Relaxed structures: FrMnSb

In FrMnSb, one Sb atom in 8 was replaced by Si, P or Ge. All runs used one cell of 24 atoms, in which the atoms and the lattice relaxed.

FrMnSb (P4/nmm), spin-polarized, relaxed in r2SCAN+rVV10:
{"group": "P4/nmm", "origin": 2, "cell": {"a": 4.737, "c": 9.203}, "sites": [["Fr", "2c", 0.25, 0.25, 0.3567], ["Mn", "2a", 0.25, 0.75, 0], ["Sb", "2c", 0.25, 0.25, 0.8367]]}

FrMnSb (P4/nmm), spin-polarized, relaxed in HSE06:
{"group": "P4/nmm", "origin": 2, "cell": {"a": 4.829, "c": 9.424}, "sites": [["Fr", "2c", 0.25, 0.25, 0.3477], ["Mn", "2a", 0.25, 0.75, 0], ["Sb", "2c", 0.25, 0.25, 0.8366]]}

FrMnSb (P4/nmm), spin-polarized, relaxed in HISS:
{"group": "P4/nmm", "origin": 2, "cell": {"a": 4.85, "c": 9.353}, "sites": [["Fr", "2c", 0.25, 0.25, 0.3498], ["Mn", "2a", 0.25, 0.75, 0], ["Sb", "2c", 0.25, 0.25, 0.8343]]}

Si substituting for Sb in FrMnSb (P4/nmm), 1 in 8, spin-polarized, relaxed in r2SCAN:
24
Lattice="0 9.4907 0 -9.5065 0 0 4.7533 4.7454 9.4336" pbc="T T T"
Sb -4.754 2.376 1.467
Sb 0.001 2.376 1.467
Sb -4.754 7.115 1.467
Sb 0.001 7.115 1.467
Fr -7.13 9.491 3.248
Fr -7.13 4.745 3.29
Fr -2.377 4.745 3.321
Fr -2.377 9.491 3.271
Fr -4.829 7.181 6.18
Fr 0.076 7.181 6.18
Fr -4.829 11.8 6.18
Fr 0.076 11.8 6.18
Sb -2.377 4.745 7.861
Sb -2.377 9.491 7.912
Sb 2.377 4.745 8.011
Si 2.377 9.491 8.26
Mn -4.716 4.745 9.418
Mn -0.038 4.745 9.418
Mn -2.377 7.115 9.402
Mn 2.377 7.24 9.383
Mn 0.042 9.491 9.385
Mn 4.711 9.491 9.385
Mn 2.377 11.741 9.383
Mn -2.377 11.866 9.402

Si substituting for Sb in FrMnSb (P4/nmm), 1 in 8, spin-polarized, relaxed in PBEsol:
24
Lattice="0 9.051 0 -9.0426 0 0 4.5213 4.5255 9.5382" pbc="T T T"
Sb -4.52 2.268 1.427
Sb -0.002 2.268 1.427
Sb -4.52 6.783 1.427
Sb -0.002 6.783 1.427
Fr -6.782 4.526 3.289
Fr -2.261 4.526 3.34
Fr -6.782 9.051 3.254
Fr -2.261 9.051 3.292
Fr -4.623 6.869 6.288
Fr 0.101 6.869 6.288
Fr -4.623 11.233 6.288
Fr 0.101 11.233 6.288
Sb -2.261 4.526 7.932
Sb -2.261 9.051 8.079
Sb 2.261 4.526 8.204
Si 2.261 9.051 8.366
Mn -4.437 4.526 9.522
Mn -0.084 4.526 9.522
Mn -2.261 6.752 9.493
Mn 2.261 6.918 9.492
Mn 0.074 9.051 9.49
Mn 4.447 9.051 9.49
Mn 2.261 11.184 9.492
Mn -2.261 11.35 9.493

Si substituting for Sb in FrMnSb (P4/nmm), 1 in 8, spin-polarized, relaxed in r2SCAN+rVV10:
24
Lattice="0 9.4081 0 -9.4281 0 0 4.714 4.7041 9.177" pbc="T T T"
Sb -4.714 2.357 1.472
Sb 0 2.357 1.472
Sb -4.714 7.051 1.472
Sb 0 7.051 1.472
Fr -7.071 9.408 3.233
Fr -7.071 4.704 3.27
Fr -2.357 4.704 3.3
Fr -2.357 9.408 3.252
Fr -4.789 7.118 5.942
Fr 0.075 7.118 5.942
Fr -4.789 11.698 5.942
Fr 0.075 11.698 5.942
Sb -2.357 4.704 7.602
Sb -2.357 9.408 7.657
Sb 2.357 4.704 7.757
Si 2.357 9.408 7.97
Mn -2.357 7.052 9.15
Mn 2.357 7.179 9.127
Mn 0.049 9.408 9.125
Mn 4.665 9.408 9.125
Mn 2.357 11.637 9.127
Mn -2.357 11.764 9.15
Mn -4.673 4.704 9.165
Mn -0.041 4.704 9.165

Si substituting for Sb in FrMnSb (P4/nmm), 1 in 8, spin-polarized, relaxed in HSE06:
24
Lattice="0 9.6212 0 -9.6299 0 0 4.815 4.8106 9.4072" pbc="T T T"
Sb -4.818 2.409 1.513
Sb 0.003 2.409 1.513
Sb -4.818 7.212 1.513
Sb 0.003 7.212 1.513
Fr -7.222 9.621 3.214
Fr -2.407 9.621 3.237
Fr -7.222 4.811 3.27
Fr -2.407 4.811 3.295
Fr -4.878 7.27 6.178
Fr 0.063 7.27 6.178
Fr -4.878 11.973 6.178
Fr 0.063 11.973 6.178
Sb -2.407 4.811 7.815
Sb -2.407 9.621 7.832
Sb 2.407 4.811 7.908
Si 2.407 9.621 8.198
Mn -4.797 4.811 9.393
Mn -0.018 4.811 9.393
Mn -2.407 7.221 9.379
Mn 2.407 7.305 9.352
Mn -4.832 9.621 9.366
Mn 0.017 9.621 9.366
Mn 2.407 11.937 9.352
Mn -2.407 12.022 9.379

Si substituting for Sb in FrMnSb (P4/nmm), 1 in 8, spin-polarized, relaxed in HISS:
24
Lattice="0 9.6667 0 -9.673 0 0 4.8365 4.8334 9.3381" pbc="T T T"
Sb -4.839 2.419 1.527
Sb 0.003 2.419 1.527
Sb -4.839 7.247 1.527
Sb 0.003 7.247 1.527
Fr -7.255 9.667 3.213
Fr -2.418 9.667 3.234
Fr -7.255 4.833 3.267
Fr -2.418 4.833 3.287
Fr -4.889 7.297 6.11
Fr 0.052 7.297 6.11
Fr -4.889 12.036 6.11
Fr 0.052 12.036 6.11
Sb -2.418 4.833 7.747
Sb 2.418 4.833 7.808
Sb -2.418 9.667 7.751
Si 2.418 9.667 8.116
Mn -4.829 4.833 9.325
Mn -0.008 4.833 9.325
Mn -2.418 7.258 9.316
Mn 2.418 7.326 9.281
Mn -4.851 9.667 9.298
Mn 0.014 9.667 9.298
Mn 2.418 12.008 9.281
Mn -2.418 12.076 9.316

P substituting for Sb in FrMnSb (P4/nmm), 1 in 8, spin-polarized, relaxed in r2SCAN:
{"group": "I4mm", "cell": {"a": 9.42, "c": 18.994}, "sites": [["Fr", "2a", 0, 0, 0.0712], ["Fr", "2a", 0, 0, 0.5782], ["Fr", "4b", 0, 0.5, 0.0755], ["Fr", "8c", 0.2396, 0.2396, 0.4225], ["Mn", "8d", 0, 0.2362, 0.2522], ["Mn", "8d", 0, 0.2485, 0.7516], ["P", "2a", 0, 0, 0.3151], ["Sb", "2a", 0, 0, 0.8343], ["Sb", "4b", 0, 0.5, 0.329], ["Sb", "8c", 0.2495, 0.2495, 0.1718]]}

P substituting for Sb in FrMnSb (P4/nmm), 1 in 8, spin-polarized, relaxed in PBEsol:
{"group": "I4mm", "cell": {"a": 8.985, "c": 19.175}, "sites": [["Fr", "2a", 0, 0, 0.1702], ["Fr", "2a", 0, 0, 0.6781], ["Fr", "4b", 0, 0.5, 0.1733], ["Fr", "8c", 0.2377, 0.2377, 0.3297], ["Mn", "8d", 0, 0.2337, 0.4967], ["Mn", "8d", 0, 0.2444, 0.9986], ["P", "2a", 0, 0, 0.4361], ["Sb", "2a", 0, 0, 0.9158], ["Sb", "4b", 0, 0.5, 0.4257], ["Sb", "8c", 0.2485, 0.2485, 0.5755]]}

P substituting for Sb in FrMnSb (P4/nmm), 1 in 8, spin-polarized, relaxed in r2SCAN+rVV10:
{"group": "I4mm", "cell": {"a": 9.344, "c": 18.473}, "sites": [["Fr", "2a", 0, 0, 0.1754], ["Fr", "2a", 0, 0, 0.6821], ["Fr", "4b", 0, 0.5, 0.1779], ["Fr", "8c", 0.2392, 0.2392, 0.3241], ["Mn", "8d", 0, 0.2366, 0.4977], ["Mn", "8d", 0, 0.2483, 0.9985], ["P", "2a", 0, 0, 0.4323], ["Sb", "2a", 0, 0, 0.9133], ["Sb", "4b", 0, 0.5, 0.4189], ["Sb", "8c", 0.2494, 0.2494, 0.5807]]}

P substituting for Sb in FrMnSb (P4/nmm), 1 in 8, spin-polarized, relaxed in HSE06:
{"group": "I4mm", "cell": {"a": 9.542, "c": 18.928}, "sites": [["Fr", "2a", 0, 0, 0.1707], ["Fr", "2a", 0, 0, 0.6779], ["Fr", "4b", 0, 0.5, 0.1735], ["Fr", "8c", 0.2402, 0.2402, 0.328], ["Mn", "8d", 0, 0.2374, 0.4983], ["Mn", "8d", 0, 0.2495, 0.9983], ["P", "2a", 0, 0, 0.4334], ["Sb", "2a", 0, 0, 0.9141], ["Sb", "4b", 0, 0.5, 0.4181], ["Sb", "8c", 0.2498, 0.2498, 0.5806]]}

P substituting for Sb in FrMnSb (P4/nmm), 1 in 8, spin-polarized, relaxed in HISS:
{"group": "I4mm", "cell": {"a": 9.58, "c": 18.825}, "sites": [["Fr", "2a", 0, 0, 0.1716], ["Fr", "2a", 0, 0, 0.6785], ["Fr", "4b", 0, 0.5, 0.1743], ["Fr", "8c", 0.2406, 0.2406, 0.3271], ["Mn", "8d", 0, 0.2377, 0.4984], ["Mn", "8d", 0, 0.25, 0.9984], ["P", "2a", 0, 0, 0.4325], ["Sb", "2a", 0, 0, 0.9133], ["Sb", "4b", 0, 0.5, 0.4167], ["Sb", "8c", 0.2499, 0.2499, 0.5817]]}

Ge substituting for Sb in FrMnSb (P4/nmm), 1 in 8, spin-polarized, relaxed in r2SCAN:
24
Lattice="0 9.5081 0 -9.527 0 0 4.7635 4.754 9.4173" pbc="T T T"
Sb -4.766 2.38 1.468
Sb 0.002 2.38 1.468
Sb -4.766 7.129 1.468
Sb 0.002 7.129 1.468
Fr -7.145 9.508 3.244
Fr -7.145 4.754 3.288
Fr -2.382 4.754 3.312
Fr -2.382 9.508 3.267
Fr -4.834 7.19 6.169
Fr 0.071 7.19 6.169
Fr -4.834 11.826 6.169
Fr 0.071 11.826 6.169
Sb -2.382 4.754 7.854
Sb -2.382 9.508 7.893
Sb 2.382 4.754 7.989
Ge 2.382 9.508 8.198
Mn -4.729 4.754 9.402
Mn -0.035 4.754 9.402
Mn -2.382 7.13 9.389
Mn 2.382 7.23 9.376
Mn -4.782 9.508 9.375
Mn 0.019 9.508 9.375
Mn 2.382 11.786 9.376
Mn -2.382 11.887 9.389

Ge substituting for Sb in FrMnSb (P4/nmm), 1 in 8, spin-polarized, relaxed in PBEsol:
24
Lattice="0 9.0749 0 -9.0569 0 0 4.5284 4.5375 9.535" pbc="T T T"
Sb -4.531 2.272 1.433
Sb 0.002 2.272 1.433
Sb -4.531 6.803 1.433
Sb 0.002 6.803 1.433
Fr -6.793 4.537 3.293
Fr -2.264 4.537 3.333
Fr -6.793 9.075 3.263
Fr -2.264 9.075 3.294
Fr -4.62 6.878 6.281
Fr 0.092 6.878 6.281
Fr -4.62 11.271 6.281
Fr 0.092 11.271 6.281
Sb -2.264 4.537 7.949
Sb -2.264 9.075 8.064
Sb 2.264 4.537 8.186
Ge 2.264 9.075 8.297
Mn -4.454 4.537 9.523
Mn -0.075 4.537 9.523
Mn -2.264 6.778 9.492
Mn 2.264 6.912 9.498
Mn 0.048 9.075 9.498
Mn 4.48 9.075 9.498
Mn 2.264 11.238 9.498
Mn -2.264 11.371 9.492

Ge substituting for Sb in FrMnSb (P4/nmm), 1 in 8, spin-polarized, relaxed in r2SCAN+rVV10:
24
Lattice="0 9.4154 0 -9.4449 0 0 4.7224 4.7077 9.1694" pbc="T T T"
Sb -4.724 2.357 1.474
Sb 0.002 2.357 1.474
Sb -4.724 7.058 1.474
Sb 0.002 7.058 1.474
Fr -7.084 9.415 3.233
Fr -7.084 4.708 3.27
Fr -2.361 4.708 3.295
Fr -2.361 9.415 3.252
Fr -4.795 7.121 5.938
Fr 0.073 7.121 5.938
Fr -4.795 11.71 5.938
Fr 0.073 11.71 5.938
Sb -2.361 4.708 7.6
Sb -2.361 9.415 7.646
Sb 2.361 4.708 7.743
Ge 2.361 9.415 7.916
Mn -2.361 7.058 9.145
Mn 2.361 7.162 9.131
Mn 0.028 9.415 9.123
Mn 4.695 9.415 9.123
Mn 2.361 11.669 9.131
Mn -2.361 11.773 9.145
Mn -4.682 4.708 9.156
Mn -0.04 4.708 9.156

Ge substituting for Sb in FrMnSb (P4/nmm), 1 in 8, spin-polarized, relaxed in HSE06:
24
Lattice="0 9.6548 0 -9.6499 0 0 4.825 4.8274 9.3855" pbc="T T T"
Sb -4.828 2.417 1.51
Sb 0.003 2.417 1.51
Sb -4.828 7.238 1.51
Sb 0.003 7.238 1.51
Fr -7.237 9.655 3.205
Fr -2.412 9.655 3.23
Fr -7.237 4.827 3.265
Fr -2.412 4.827 3.284
Fr -4.882 7.291 6.163
Fr 0.057 7.291 6.163
Fr -4.882 12.019 6.163
Fr 0.057 12.019 6.163
Sb -2.412 4.827 7.809
Sb -2.412 9.655 7.812
Sb 2.412 4.827 7.884
Ge 2.412 9.655 8.153
Mn 2.412 7.305 9.332
Mn 2.412 12.005 9.332
Mn -4.811 4.827 9.374
Mn -0.014 4.827 9.374
Mn -2.412 7.246 9.358
Mn -4.816 9.655 9.353
Mn -0.009 9.655 9.353
Mn -2.412 12.064 9.358

Ge substituting for Sb in FrMnSb (P4/nmm), 1 in 8, spin-polarized, relaxed in HISS:
24
Lattice="0 9.6974 0 -9.6928 0 0 4.8464 4.8487 9.3069" pbc="T T T"
Sb -4.849 2.427 1.524
Sb 0.003 2.427 1.524
Sb -4.849 7.271 1.524
Sb 0.003 7.271 1.524
Fr -7.27 9.697 3.202
Fr -2.423 9.697 3.226
Fr -7.27 4.849 3.261
Fr -2.423 4.849 3.277
Fr -4.894 7.318 6.086
Fr 0.048 7.318 6.086
Fr -4.894 12.077 6.086
Fr 0.048 12.077 6.086
Sb -2.423 4.849 7.729
Sb -2.423 9.697 7.724
Sb 2.423 4.849 7.777
Ge 2.423 9.697 8.065
Mn 2.423 7.327 9.25
Mn 2.423 12.068 9.25
Mn -4.841 4.849 9.296
Mn -0.005 4.849 9.296
Mn -2.423 7.28 9.285
Mn -4.838 9.697 9.274
Mn -0.009 9.697 9.274
Mn -2.423 12.115 9.285
